Relaxed crystal structures

ThUSe2 (P4/mmm), relaxed in r2SCAN:
{"group": "P4/mmm", "cell": {"a": 4.187, "c": 5.918}, "sites": [["U", "1a", 0, 0, 0], ["Th", "1d", 0.5, 0.5, 0.5], ["Se", "1c", 0.5, 0.5, 0], ["Se", "1b", 0, 0, 0.5]]}
